Relaxed point defects in AgO2Ca2Cl (R-3m)

Each is one defect in a periodic cell, named by the atoms that it adds and removes. Nearby atoms may have rearranged, and its site needn't be the most stable one. Unless it was free, the lattice is the bulk crystal's, which may come from another functional.

One O vacancy (Ag8Ca16Cl8O15, charge +2), loosely relaxed in r2SCAN:
47
Lattice="-9.2535 3.2055 0 -1.8507 -9.6166 0 3.7014 -2.137 9.5254" pbc="T T T"
Ag -1.838 -3.286 0.007
O -3.683 -6.506 2.022
O -7.366 -6.412 2.041
O -9.233 -3.254 2.029
O -5.521 -3.224 2.025
O -7.433 -0.012 2.031
O -3.668 -0.017 2.032
O -1.835 -3.273 2.052
Ca -1.853 -5.411 2.719
Ca -5.495 -5.335 2.686
Ca -7.349 -2.152 2.673
Ca -3.685 -2.166 2.709
Ca -5.563 1.037 2.652
Ca -9.039 -5.27 2.837
Ca -3.89 -8.501 2.897
Ca -0.02 -2.401 2.859
Cl 1.781 -1.062 4.628
Cl -1.833 -7.589 4.665
Cl -3.682 -4.31 4.749
Cl -7.345 -4.232 4.743
Cl -1.789 -1.079 4.68
Cl -5.608 -7.465 4.755
Cl 0.017 -4.371 4.777
Cl -5.537 -1.045 4.755
Ca -7.429 -6.382 6.645
Ca -1.872 -9.634 6.83
Ca -3.724 -6.408 6.83
Ca -5.532 -3.216 6.825
Ca -1.852 -3.227 6.834
Ca 0.004 -6.415 6.856
Ca 1.871 -3.229 6.859
Ca -3.741 0.015 6.888
O -0.003 -8.574 7.479
O -3.712 -8.548 7.476
O -5.614 -5.376 7.483
O -1.862 -5.367 7.473
O 1.865 -5.37 7.498
O 0.012 -2.152 7.472
O -3.693 -2.138 7.481
O -5.578 1.129 7.509
Ag 1.668 -10.739 9.387
Ag -0.013 -8.581 9.515
Ag -3.675 -8.525 9.517
Ag -5.624 -5.436 9.518
Ag -1.835 -5.375 9.511
Ag -3.715 -2.169 9.514
Ag 0.068 -2.122 9.512

One O vacancy (Ag8Ca16Cl8O15, charge +1, atomic moments summing to 0.4 μB), loosely relaxed in r2SCAN:
47
Lattice="-9.2535 3.2055 0 -1.8507 -9.6166 0 3.7014 -2.137 9.5254" pbc="T T T"
Ag -1.9 -9.126 0.142
O -7.387 -6.396 2.038
O -3.691 -6.449 2.034
O -9.225 -3.218 2.044
O -5.532 -3.202 2.025
O -1.841 -3.235 2.042
O -7.413 0.002 2.027
O -3.694 0.007 2.036
Ca -1.846 -5.377 2.706
Ca -5.519 -5.328 2.679
Ca -0.007 -2.276 2.737
Ca -7.367 -2.134 2.697
Ca -3.695 -2.141 2.701
Ca -5.559 1.068 2.684
Ca -3.817 -8.498 2.783
Ca -9.137 -5.286 2.752
Cl -5.575 -7.48 4.746
Cl -1.845 -7.54 4.694
Cl -7.385 -4.263 4.741
Cl -3.695 -4.286 4.746
Cl 0.011 -4.296 4.747
Cl -1.804 -1.057 4.678
Cl 1.79 -1.053 4.658
Cl -5.542 -1.049 4.763
Ca -1.868 -9.625 6.821
Ca -7.413 -6.42 6.753
Ca -3.719 -6.412 6.814
Ca -0.002 -6.427 6.834
Ca -5.545 -3.215 6.821
Ca -1.847 -3.221 6.806
Ca 1.868 -3.213 6.862
Ca -3.75 0.018 6.874
O -0.001 -8.579 7.466
O -3.718 -8.55 7.472
O -5.583 -5.364 7.476
O -1.859 -5.358 7.464
O 1.85 -5.363 7.485
O -3.692 -2.141 7.469
O -0.001 -2.143 7.47
O -5.577 1.109 7.55
Ag 0.074 -8.687 9.511
Ag -3.713 -8.526 9.515
Ag -5.623 -5.446 9.52
Ag 1.847 -5.387 9.522
Ag -1.841 -5.336 9.507
Ag -3.688 -2.159 9.508
Ag 0.025 -2.116 9.514

One Cl vacancy (Ag8Ca16Cl7O16, charge -1), loosely relaxed in r2SCAN:
47
Lattice="-9.2535 3.2055 0 -1.8507 -9.6166 0 3.7014 -2.137 9.5254" pbc="T T T"
O -7.407 -6.41 2.049
O -5.536 -3.242 2.043
O -1.84 -3.21 2.046
O -7.376 0.003 2.049
O -1.869 -9.605 2.067
O -3.691 -6.405 2.052
O -9.243 -3.199 2.05
O -3.694 -0.009 2.054
Ca -9.258 -5.341 2.704
Ca -1.846 -5.35 2.716
Ca -7.38 -2.146 2.697
Ca -3.698 -2.141 2.708
Ca 0.013 -2.131 2.697
Ca -3.742 -8.518 2.777
Ca -5.552 -5.401 2.778
Ca -5.505 1.091 2.763
Cl -1.806 -7.471 4.756
Cl -0.003 -4.273 4.755
Cl -7.427 -4.243 4.753
Cl -3.666 -4.229 4.757
Cl -5.583 -1.113 4.752
Cl -1.829 -1.102 4.755
Cl 1.805 -1.078 4.752
Ca -7.359 -6.438 6.728
Ca -3.748 -6.439 6.746
Ca -3.708 0.054 6.728
Ca -1.848 -9.614 6.804
Ca -0.015 -6.421 6.811
Ca -5.56 -3.196 6.799
Ca -1.869 -3.198 6.814
Ca 1.848 -3.203 6.792
O 0.02 -8.563 7.439
O -3.703 -8.555 7.457
O -5.557 -5.33 7.451
O -1.879 -5.345 7.461
O 1.835 -5.34 7.467
O -3.717 -2.104 7.468
O -0.007 -2.141 7.456
O -5.564 1.065 7.453
Ag 0.044 -8.557 9.509
Ag -3.703 -8.547 9.516
Ag -1.854 -5.357 9.516
Ag -5.58 -5.323 9.512
Ag 1.851 -5.342 9.52
Ag 0.023 -2.157 9.519
Ag -3.698 -2.122 9.521
Ag 3.662 -2.127 9.521

One Ag vacancy (Ag7Ca16Cl8O16, charge -1), loosely relaxed in r2SCAN:
47
Lattice="-9.2535 3.2055 0 -1.8507 -9.6166 0 3.7014 -2.137 9.5254" pbc="T T T"
Ag -7.302 -6.43 0
Ag -1.887 -3.288 -0.001
Ag -5.552 -3.205 0
Ag -9.216 -3.122 0
Ag -7.362 -0.083 0.006
O -7.368 -6.432 2.042
O -3.691 -6.378 2.036
O -9.241 -3.181 2.042
O -5.543 -3.21 2.047
O -1.858 -3.217 2.041
O -7.373 -0.015 2.049
O -3.725 -0.004 2.04
O -1.849 -9.607 2.142
Ca -3.664 -8.566 2.642
Ca -9.281 -5.371 2.643
Ca -5.547 -5.346 2.732
Ca -1.839 -5.339 2.724
Ca -7.392 -2.141 2.736
Ca -3.693 -2.131 2.712
Ca 0.008 -2.081 2.655
Ca -5.549 1.067 2.758
Cl -0.001 -10.682 4.762
Cl -5.514 -7.471 4.75
Cl -1.851 -7.447 4.767
Cl -7.41 -4.286 4.762
Cl -3.701 -4.273 4.763
Cl 0.008 -4.261 4.765
Cl -5.55 -1.103 4.759
Cl -1.888 -1.075 4.775
Ca -1.855 -9.616 6.768
Ca -3.708 -6.414 6.813
Ca -0.009 -6.408 6.791
Ca -5.566 -3.208 6.801
Ca -1.857 -3.198 6.794
Ca -7.412 -6.464 6.871
Ca 1.884 -3.173 6.882
Ca -3.738 0.019 6.883
O -5.55 1.063 7.385
O -3.677 -8.541 7.485
O -0.032 -8.533 7.477
O 1.838 -5.363 7.483
O -5.544 -5.331 7.484
O -1.858 -5.335 7.477
O -3.714 -2.169 7.489
O -0.033 -2.117 7.483
Ag -0.042 -8.463 9.52
Ag -0.098 -2.116 9.524

One Ca vacancy (Ag8Ca15Cl8O16, charge -2), loosely relaxed in r2SCAN:
47
Lattice="-9.2535 3.2055 0 -1.8507 -9.6166 0 3.7014 -2.137 9.5254" pbc="T T T"
Ag -7.597 -6.308 0.068
Ag -3.521 -6.313 0.054
Ag -3.713 -0.188 0.068
O -1.842 -9.617 2.046
O -9.228 -3.224 2.02
O -5.535 -3.201 2.029
O -1.822 -3.201 2.026
O -7.407 0.003 2.036
O -7.41 -6.393 2.105
O -3.685 -6.419 2.093
O -3.689 0.011 2.107
Ca -1.821 -5.35 2.692
Ca -5.54 -5.347 2.68
Ca -7.393 -2.138 2.676
Ca -3.676 -2.137 2.712
Ca 0.01 -2.12 2.746
Ca -5.554 1.082 2.707
Ca -3.684 -8.55 2.755
Ca -9.269 -5.344 2.773
Cl -5.554 -7.475 4.728
Cl -1.825 -7.44 4.732
Cl -7.382 -4.252 4.717
Cl -3.714 -4.27 4.712
Cl -0.003 -4.277 4.71
Cl -5.573 -1.091 4.715
Cl -1.863 -1.094 4.733
Cl -7.372 2.126 4.731
Ca -3.675 -6.462 6.757
Ca -7.392 -6.431 6.807
Ca -0.012 -6.387 6.812
Ca -5.591 -3.222 6.789
Ca -1.882 -3.174 6.779
Ca 1.819 -3.147 6.768
Ca -3.701 -0.025 6.774
O -5.507 -5.339 7.424
O 1.871 -5.297 7.43
O -1.889 -5.325 7.452
O -3.759 -2.159 7.473
O -5.564 1.038 7.469
O -4.054 -8.382 7.614
O 0.356 -8.339 7.601
O -0.039 -2.516 7.615
Ag -5.516 -5.369 9.48
Ag -1.857 -5.32 9.497
Ag 1.868 -5.31 9.487
Ag -3.736 -2.143 9.514
Ag -5.535 1.05 9.514

One Ca vacancy (Ag8Ca15Cl8O16, charge -1, atomic moments summing to 0.9 μB), relaxed in r2SCAN:
47
Lattice="-9.2535 3.2055 0 -1.8507 -9.6166 0 3.7014 -2.137 9.5254" pbc="T T T"
Ag -7.641 -6.281 0.073
Ag -3.474 -6.297 0.056
Ag -3.711 -0.207 0.076
O -1.833 -9.612 2.037
O -9.236 -3.228 2.016
O -5.528 -3.202 2.023
O -1.827 -3.204 2.023
O -7.407 0.002 2.03
O -7.419 -6.392 2.087
O -3.68 -6.417 2.074
O -3.687 0.008 2.092
Ca -5.543 -5.345 2.679
Ca -1.818 -5.347 2.715
Ca -7.393 -2.144 2.671
Ca -3.675 -2.144 2.729
Ca 0.008 -2.119 2.739
Ca -5.56 1.078 2.71
Ca -3.673 -8.554 2.753
Ca -9.273 -5.34 2.796
Cl -5.545 -7.483 4.718
Cl -1.833 -7.45 4.746
Cl -7.383 -4.257 4.725
Cl -3.723 -4.273 4.719
Cl 0.004 -4.263 4.713
Cl -5.572 -1.092 4.719
Cl -1.859 -1.084 4.743
Cl -7.375 2.124 4.742
Ca -3.675 -6.437 6.74
Ca -3.715 -0.04 6.746
Ca -7.37 -6.45 6.776
Ca -0.019 -6.366 6.783
Ca -5.599 -3.224 6.8
Ca -1.898 -3.18 6.759
Ca 1.837 -3.159 6.758
O -5.511 -5.35 7.436
O 1.855 -5.295 7.444
O -1.887 -5.315 7.455
O -3.76 -2.159 7.472
O -5.553 1.032 7.469
O -4.066 -8.374 7.632
O 0.375 -8.334 7.615
O -0.037 -2.506 7.636
Ag -5.53 -5.397 9.486
Ag -1.844 -5.302 9.498
Ag 1.845 -5.31 9.494
Ag -3.748 -2.148 9.512
Ag -5.501 1.052 9.512

One interstitial O atom (Ag8Ca16Cl8O17, charge -2), loosely relaxed in r2SCAN:
49
Lattice="-9.2535 3.2055 0 -1.8507 -9.6166 0 3.7014 -2.137 9.5254" pbc="T T T"
Ag -7.39 -6.407 0.032
Ag -2.385 -2.945 0.049
Ag -3.725 -0.04 0.002
Ag -9.305 -3.78 0.076
Ag -6.889 0.264 0.077
O -9.283 -1.087 0.773
O -1.83 -9.735 2.005
O -3.684 -6.392 1.981
O -5.65 -3.142 1.967
O -7.282 -6.399 2.085
O -9.325 -3.579 2.129
O -2.206 -3.036 2.106
O -3.624 0.055 2.06
O -7.107 0.155 2.129
Ca -0.034 -2.39 2.185
Ca -7.639 -2.059 2.21
Ca -1.72 -5.237 2.251
Ca -3.597 -8.542 2.677
Ca -5.491 -5.241 2.73
Ca -9.223 -5.571 2.868
Ca -3.914 -2.028 2.882
Ca -5.382 1.137 2.899
Cl 0.008 -4.269 4.56
Cl -1.877 -7.53 4.776
Cl -5.452 -7.427 4.803
Cl -7.365 -4.3 4.769
Cl -3.7 -4.289 4.76
Cl -1.849 -1.026 4.788
Cl 1.845 -1.123 4.851
Cl -5.563 -1.025 4.873
Ca 0.036 -6.401 6.65
Ca -1.869 -3.202 6.687
Ca -1.871 -9.622 6.807
Ca -7.394 -6.372 6.765
Ca -3.684 -6.378 6.79
Ca 1.844 -3.222 6.775
Ca -3.699 -0.005 6.808
O -0.014 -8.518 7.434
O -1.799 -5.33 7.4
O -3.701 -8.525 7.497
O 1.739 -5.299 7.548
O -0.023 -2.16 7.458
O -5.563 1.092 7.454
O -5.546 -5.452 7.581
O -3.586 -2.091 7.576
Ca -5.553 -3.203 8.056
Ag -7.353 -8.5 9.496
Ag -0.051 -8.538 9.47
Ag -1.759 -5.306 9.454

One interstitial O atom (Ag8Ca16Cl8O17, charge -1, atomic moments summing to 0.9 μB), relaxed in r2SCAN:
49
Lattice="-9.2535 3.2055 0 -1.8507 -9.6166 0 3.7014 -2.137 9.5254" pbc="T T T"
Ag -11.029 -6.373 0.002
Ag -7.45 -6.387 0.027
Ag -9.275 -3.649 0.093
Ag -2.131 -2.949 0.063
Ag -7.16 0.304 0.056
O -9.296 -1.463 0.495
O -1.827 -9.619 2.048
O -3.682 -6.341 1.993
O -5.606 -3.127 1.974
O -3.65 0.033 2.049
O -7.318 -6.399 2.075
O -9.272 -3.523 2.134
O -2 -3.023 2.109
O -7.302 0.201 2.1
Ca -1.727 -5.248 2.336
Ca -7.57 -2.039 2.273
Ca -3.651 -8.489 2.671
Ca -5.52 -5.24 2.73
Ca -0.033 -2.14 2.657
Ca -3.82 -2.067 2.842
Ca -5.451 1.105 2.811
Ca -9.203 -5.512 2.907
Cl 0.012 -4.306 4.618
Cl -5.498 -7.453 4.762
Cl -1.871 -7.517 4.772
Cl -7.342 -4.284 4.81
Cl -3.682 -4.286 4.755
Cl 1.822 -1.129 4.832
Cl -5.574 -1.038 4.798
Cl -1.825 -1.029 4.775
Ca 0.023 -6.412 6.694
Ca -1.863 -3.207 6.731
Ca -1.874 -9.623 6.841
Ca -7.41 -6.416 6.768
Ca -3.671 -6.419 6.76
Ca 1.848 -3.232 6.783
Ca -3.717 0.002 6.779
O -0.007 -8.537 7.446
O -1.818 -5.341 7.414
O -3.722 -8.541 7.497
O 1.754 -5.307 7.544
O -0.014 -2.164 7.464
O -3.617 -2.084 7.54
O -5.567 1.069 7.482
O -5.541 -5.527 7.572
Ca -5.556 -3.263 7.717
Ag -0.04 -8.513 9.481
Ag -1.749 -5.321 9.459
Ag -0.006 -2.191 9.523

One interstitial Cl atom (Ag8Ca16Cl9O16, charge +1), loosely relaxed in r2SCAN:
49
Lattice="-9.2535 3.2055 0 -1.8507 -9.6166 0 3.7014 -2.137 9.5254" pbc="T T T"
Ag -1.936 -9.557 0.046
Ag -9.314 -3.203 0.026
Ag -5.354 -2.943 0.039
Ag -7.484 -0.348 0.01
O -7.502 -6.332 1.878
O -3.69 -6.397 1.97
O -1.888 -3.2 2.033
O -7.498 -0.064 2.015
O -3.688 0.015 1.995
O -1.899 -9.579 2.078
O -9.264 -3.197 2.057
O -5.532 -3.055 2.057
Ca -5.556 -5.236 2.394
Ca -5.633 1.046 2.384
Ca -3.738 -8.5 2.733
Ca -1.865 -5.327 2.707
Ca -0.046 -2.129 2.68
Ca -9.307 -5.314 2.754
Ca -7.431 -2.144 2.786
Ca -3.671 -2.082 2.777
Cl -6.046 -7.184 4.224
Cl -7.423 -4.26 4.714
Cl 0.012 -4.272 4.737
Cl -7.432 2.098 4.692
Cl -1.803 -7.408 4.794
Cl -3.731 -4.374 4.755
Cl -1.833 -1.114 4.753
Cl -5.486 -0.994 4.812
Cl -4.704 -8.008 5.923
Ca -1.75 -9.619 6.66
Ca -5.633 -3.293 6.683
Ca -1.758 -3.163 6.69
Ca -7.378 -6.489 6.769
Ca 0.099 -6.423 6.786
Ca 1.806 -3.209 6.76
Ca -3.535 -6.016 7.142
Ca -3.957 -0.368 7.215
O -3.725 -8.572 7.365
O 0.047 -8.579 7.416
O 0.012 -2.059 7.44
O -5.604 -5.355 7.51
O 1.912 -5.321 7.466
O -1.584 -5.197 7.536
O -3.724 -2.506 7.5
O -5.627 1.024 7.534
Ag -3.997 -8.354 9.417
Ag 0.08 -8.594 9.457
Ag 1.849 -5.332 9.515
Ag 0.054 -2.143 9.479

One interstitial Cl atom (Ag8Ca16Cl9O16, charge -1), relaxed in r2SCAN:
49
Lattice="-9.2535 3.2055 0 -1.8507 -9.6166 0 3.7014 -2.137 9.5254" pbc="T T T"
Ag -7.36 -6.353 0.003
Ag -8.684 -3.477 0.002
Ag -7.373 -0.012 0.043
Ag -0.066 -0.05 0.034
Ag -5.632 -3.24 0.052
O -1.834 -3.087 2.042
O -3.697 -0.005 2.038
O -1.842 -9.618 2.08
O -3.81 -6.466 2.065
O -7.385 -6.401 2.065
O -9.125 -3.254 2.07
O -5.564 -3.217 2.105
O -7.381 -0.008 2.085
Ca -1.843 -5.343 2.407
Ca -3.705 -2.135 2.733
Ca -5.527 1.077 2.715
Ca -3.71 -8.561 2.758
Ca -9.236 -5.348 2.751
Ca -5.559 -5.344 2.817
Ca -7.387 -2.131 2.828
Ca 0.019 -2.136 2.769
Cl -1.812 -7.457 4.693
Cl -9.225 -7.443 4.732
Cl -3.666 -4.265 4.738
Cl -0.049 -4.292 4.741
Cl -5.592 -7.508 4.789
Cl -5.521 -1.06 4.777
Cl -1.909 -1.088 4.765
Cl -7.388 -4.279 4.918
Ca -1.961 -9.665 6.693
Ca -3.575 -6.478 6.681
Ca 1.829 -3.072 6.691
Ca -1.882 -3.259 6.814
Ca -3.753 0.003 6.856
Ca 0.085 -6.438 7.045
Ca -5.59 -3.234 7.024
Ca -7.38 -6.311 7.081
O -0.21 -8.658 7.431
O -5.307 -5.444 7.433
O 1.877 -5.097 7.421
O -3.743 -8.571 7.473
O -1.808 -5.372 7.525
O -0.066 -2.15 7.452
O -3.703 -2.143 7.523
O -5.574 1.12 7.512
Cl 1.858 -7.487 9.186
Ag -0.543 -8.835 9.524
Ag 1.89 -4.734 9.508
Ag 0.04 -2.132 9.505

One interstitial Ag atom (Ag9Ca16Cl8O16, charge +1), loosely relaxed in r2SCAN:
49
Lattice="-9.2535 3.2055 0 -1.8507 -9.6166 0 3.7014 -2.137 9.5254" pbc="T T T"
Ag -11.042 -6.36 0
Ag -7.482 -6.415 0.009
Ag -3.668 -6.393 0
Ag -5.482 -3.178 0.001
Ag -3.751 -0.072 0.007
Ag -9.252 -1.063 0.742
O -1.816 -9.595 2.049
O -3.684 -6.408 2.047
O -9.237 -3.186 2.027
O -1.824 -3.211 2.02
O -7.393 -0.003 2.016
O -7.42 -6.42 2.054
O -5.512 -3.202 2.051
O -3.713 -0.025 2.051
Ca -3.704 -8.555 2.678
Ca -5.551 -5.353 2.687
Ca -1.894 -5.371 2.821
Ca -9.237 -5.338 2.766
Ca -7.325 -2.166 2.8
Ca -3.687 -2.138 2.771
Ca 0.018 -2.064 2.796
Ca -5.531 1.072 2.75
Cl -5.542 -7.474 4.738
Cl 0.01 -4.267 4.736
Cl 0 -10.682 4.773
Cl -1.858 -7.497 4.767
Cl -7.38 -4.27 4.772
Cl -3.718 -4.272 4.779
Cl -5.551 -1.072 4.785
Cl -1.835 -1.053 4.755
Ca -7.424 -6.416 6.783
Ca -3.692 -6.417 6.799
Ca -0.026 -6.426 6.783
Ca -1.839 -3.216 6.776
Ca 1.847 -3.183 6.807
Ca -3.706 0.032 6.776
Ca -1.866 -9.62 6.869
Ca -5.556 -3.203 6.898
O -3.723 -8.54 7.494
O -0.004 -8.547 7.484
O -5.563 -5.393 7.477
O -1.852 -5.339 7.482
O 1.793 -5.319 7.47
O -0.013 -2.152 7.491
O -3.658 -2.102 7.466
O -5.554 1.078 7.484
Ag -5.57 -5.721 9.497
Ag 1.504 -5.169 9.492
Ag -3.369 -1.95 9.485

One interstitial Ca atom (Ag8Ca17Cl8O16, charge +2), relaxed in r2SCAN:
49
Lattice="-9.2535 3.2055 0 -1.8507 -9.6166 0 3.7014 -2.137 9.5254" pbc="T T T"
Ca -2.313 -0.629 0.034
O -3.611 -0.017 1.711
O -1.963 -9.606 1.829
O -1.859 -3.103 1.822
O -7.449 -6.425 1.944
O -9.287 -3.21 1.932
O -5.517 -3.213 1.941
O -7.385 0.005 1.937
O -3.69 -6.416 1.956
Ca -5.565 -5.351 2.601
Ca -9.3 -5.334 2.625
Ca -1.857 -5.3 2.586
Ca -7.404 -2.171 2.561
Ca 0.02 -2.121 2.604
Ca -3.718 -2.157 2.689
Ca -5.519 1.058 2.657
Ca -3.698 -8.482 2.766
Cl -7.384 -4.292 4.635
Cl 0.008 -4.278 4.619
Cl -5.487 -1.099 4.61
Cl -7.408 2.132 4.639
Cl -5.545 -7.505 4.668
Cl -1.822 -7.502 4.688
Cl -3.644 -4.295 4.658
Cl -1.79 -1.104 4.691
Ca 1.931 -3.272 6.458
Ca 0.052 -6.46 6.688
Ca -7.365 -6.443 6.682
Ca -3.647 -6.438 6.735
Ca -5.484 -3.273 6.657
Ca -1.746 -3.261 6.739
Ca -3.651 -0.057 6.695
Ca -1.772 -9.675 6.752
O 1.925 -5.353 7.316
O -5.539 1.002 7.347
O -3.654 -8.603 7.409
O 0.047 -8.591 7.401
O -5.522 -5.388 7.377
O -1.781 -5.376 7.391
O -3.635 -2.201 7.396
O 0.208 -2.245 7.662
Ag 1.954 -5.624 9.336
Ag -1.17 -1.489 9.303
Ag 0.058 -8.562 9.44
Ag -3.77 -8.486 9.438
Ag -6.967 -8.411 9.356
Ag -5.588 -5.385 9.416
Ag -1.781 -5.373 9.429
Ag -3.788 -2.18 9.428

One interstitial Ca atom (Ag8Ca17Cl8O16, charge +1, atomic moments summing to 0.6 μB), loosely relaxed in r2SCAN:
49
Lattice="-9.2535 3.2055 0 -1.8507 -9.6166 0 3.7014 -2.137 9.5254" pbc="T T T"
O -1.829 -9.617 1.943
O -9.205 -3.236 1.94
O -1.802 -3.207 1.907
O -3.651 -6.485 1.967
O -7.358 -6.363 1.96
O -5.47 -3.236 1.957
O -7.412 -0.064 1.962
O -3.473 -0.09 1.954
Ca -5.444 1.019 2.386
Ca -5.491 -5.371 2.638
Ca -1.8 -5.367 2.566
Ca -7.347 -2.194 2.615
Ca 0.048 -2.152 2.635
Ca -9.206 -5.353 2.65
Ca -3.645 -2.193 2.718
Ca -3.619 -8.546 2.845
Cl 0.012 -4.34 4.636
Cl -5.471 -1.095 4.618
Cl -7.333 2.124 4.623
Cl -5.548 -7.517 4.682
Cl -1.759 -7.475 4.702
Cl -7.362 -4.297 4.691
Cl -3.633 -4.332 4.665
Cl -1.78 -1.131 4.725
Ca 1.923 -3.266 6.45
Ca -1.771 -9.635 6.645
Ca -7.36 -6.464 6.721
Ca -3.667 -6.429 6.7
Ca -5.52 -3.257 6.673
Ca -1.784 -3.296 6.676
Ca -3.688 -0.04 6.706
Ca 0.057 -6.454 6.763
O -3.667 -8.565 7.36
O 0.046 -8.607 7.414
O -5.523 -5.378 7.384
O -1.803 -5.393 7.397
O 1.909 -5.321 7.367
O -3.676 -2.207 7.369
O 0.132 -2.207 7.413
O -5.57 0.996 7.41
Ag -1.548 -1.266 8.844
Ag -7.164 -8.555 9.439
Ag -3.686 -8.283 9.433
Ag -5.478 -5.388 9.426
Ag -1.81 -5.396 9.442
Ag 1.973 -5.399 9.4
Ag -3.932 -2.317 9.439
Ag 0.024 -8.637 9.454
Ca 0.987 -2.414 9.468

O in place of one Ag atom (Ag7Ca16Cl8O17, charge +1), loosely relaxed in r2SCAN:
48
Lattice="-9.2535 3.2055 0 -1.8507 -9.6166 0 3.7014 -2.137 9.5254" pbc="T T T"
Ag -7.218 -6.464 0.013
O -10.713 -5.799 0
Ag -9.181 -3.087 0.011
Ag -7.284 -0.146 0.003
O -1.904 -9.664 1.277
O -3.732 -6.402 2.035
O -1.859 -3.253 2.022
O -3.749 -0.005 2.032
O -7.371 -6.442 2.061
O -9.219 -3.211 2.054
O -5.553 -3.213 2.06
O -7.366 -0.035 2.051
Ca -3.72 -8.561 2.466
Ca -9.225 -5.357 2.545
Ca 0.007 -2.184 2.496
Ca -1.85 -5.376 2.725
Ca -3.699 -2.15 2.702
Ca -5.556 -5.335 2.775
Ca -7.382 -2.153 2.786
Ca -5.553 1.055 2.8
Cl -1.878 -7.582 4.604
Cl -1.773 -1.031 4.574
Cl 0.016 -4.243 4.746
Cl -7.433 -4.331 4.772
Cl -3.712 -4.282 4.758
Cl 1.843 -1.081 4.76
Cl -5.62 -7.537 4.915
Cl -5.547 -0.979 4.941
Ca -1.869 -9.632 6.727
Ca -0.045 -6.426 6.73
Ca -1.864 -3.239 6.735
Ca -3.717 -6.421 6.817
Ca -5.564 -3.205 6.806
Ca -7.427 -6.394 6.981
Ca 1.806 -3.223 7.028
Ca -3.702 -0.002 7.059
O -3.672 -8.565 7.49
O -0.051 -8.547 7.462
O -1.865 -5.355 7.462
O 1.795 -5.381 7.471
O -5.566 -5.334 7.496
O -3.682 -2.166 7.482
O -0.056 -2.136 7.465
O -5.575 1.02 8.224
Ag -0.123 -8.425 9.512
Ag 1.755 -5.504 9.511
Ag -1.857 -5.352 9.523
Ag -0.203 -2.112 9.512

O in place of one Ag atom (Ag7Ca16Cl8O17, charge -1), loosely relaxed in r2SCAN:
48
Lattice="-9.2535 3.2055 0 -1.8507 -9.6166 0 3.7014 -2.137 9.5254" pbc="T T T"
Ag -3.78 -6.296 0.011
Ag -1.887 -3.314 0.027
Ag -5.571 -3.226 0.009
Ag -9.187 -3.108 0.041
Ag -3.85 0.044 0.023
Ag -7.264 -6.421 0.053
Ag -7.364 -0.141 0.081
O -3.691 -6.358 2.042
O -1.881 -9.604 2.122
O -7.379 -6.447 2.088
O -9.241 -3.188 2.08
O -5.557 -3.229 2.053
O -1.865 -3.219 2.067
O -7.378 -0.023 2.115
O -3.754 0.003 2.061
Ca -3.685 -8.552 2.637
Ca -9.31 -5.387 2.651
Ca -1.839 -5.34 2.749
Ca -3.713 -2.131 2.715
Ca -0.005 -2.068 2.671
Ca -5.555 -5.357 2.766
Ca -7.39 -2.157 2.781
Ca -5.558 1.063 2.857
Cl -0.103 -10.643 4.739
Cl -5.423 -7.433 4.715
Cl -5.555 -1.211 4.738
Cl -1.846 -7.441 4.779
Cl -7.427 -4.335 4.813
Cl -3.689 -4.269 4.781
Cl 0.011 -4.252 4.811
Cl -1.942 -1.058 4.825
O -5.521 1.054 6.566
Ca -1.871 -9.61 6.754
Ca -3.702 -6.411 6.805
Ca -0.019 -6.408 6.794
Ca -5.566 -3.221 6.802
Ca -1.869 -3.209 6.806
Ca -7.422 -6.407 7.026
Ca 1.825 -3.204 6.988
Ca -3.688 -0.029 7.106
O -3.659 -8.522 7.533
O -0.065 -8.525 7.496
O 1.837 -5.385 7.507
O -5.527 -5.333 7.521
O -1.859 -5.339 7.486
O -0.061 -2.102 7.504
O -3.722 -2.216 7.56
O -5.592 1.053 8.088

O in place of one Ag atom (Ag7Ca16Cl8O17, charge -3), relaxed in r2SCAN:
48
Lattice="-9.2535 3.2055 0 -1.8507 -9.6166 0 3.7014 -2.137 9.5254" pbc="T T T"
Ag -5.569 -3.183 0.015
Ag -6.939 -6.157 0.056
Ag -7.453 -0.54 0.072
O -7.416 2.092 0.742
O -3.866 0.09 1.948
O -3.666 -6.303 2.023
Ca -9.411 -5.569 1.988
O -9.3 -3.26 1.959
O -1.922 -3.173 1.956
O -7.176 -6.207 2.108
O -5.479 -3.169 2.07
Ca 0.069 -1.963 2.057
O -7.508 -0.352 2.126
O -2.191 -9.468 2.21
Ca -5.845 1.193 2.26
Ca -1.797 -5.301 2.681
Ca -3.698 -1.998 2.726
Ca -3.898 -8.437 2.789
Ca -7.433 -2.349 2.844
Ca -5.441 -5.256 2.875
Cl -7.437 2.145 4.595
Cl -5.599 -1.107 4.743
Cl -5.576 -7.392 4.809
Cl -1.91 -7.384 4.781
Cl -7.455 -4.312 4.835
Cl -0.068 -4.292 4.768
Cl -3.66 -4.203 4.783
Cl -1.983 -1.041 4.809
Ca -1.919 -9.594 6.648
Ca -5.599 -3.15 6.745
Ca 1.885 -3.144 6.702
Ca -7.465 -6.472 6.783
Ca -3.744 -6.405 6.791
Ca -0.073 -6.398 6.758
Ca -1.888 -3.143 6.772
O -0.085 -8.539 7.436
O -5.604 -5.3 7.417
O 1.776 -5.316 7.42
O -0.015 -2.093 7.4
O -1.895 -5.295 7.479
O -5.657 1.108 7.479
O -3.631 -8.484 7.555
O -3.755 -2.238 7.573
Ca -3.81 0.052 8.051
Ag 1.688 -5.395 9.45
Ag -0.066 -2.082 9.44
Ag -0.091 -8.445 9.496
Ag -5.537 -5.198 9.454
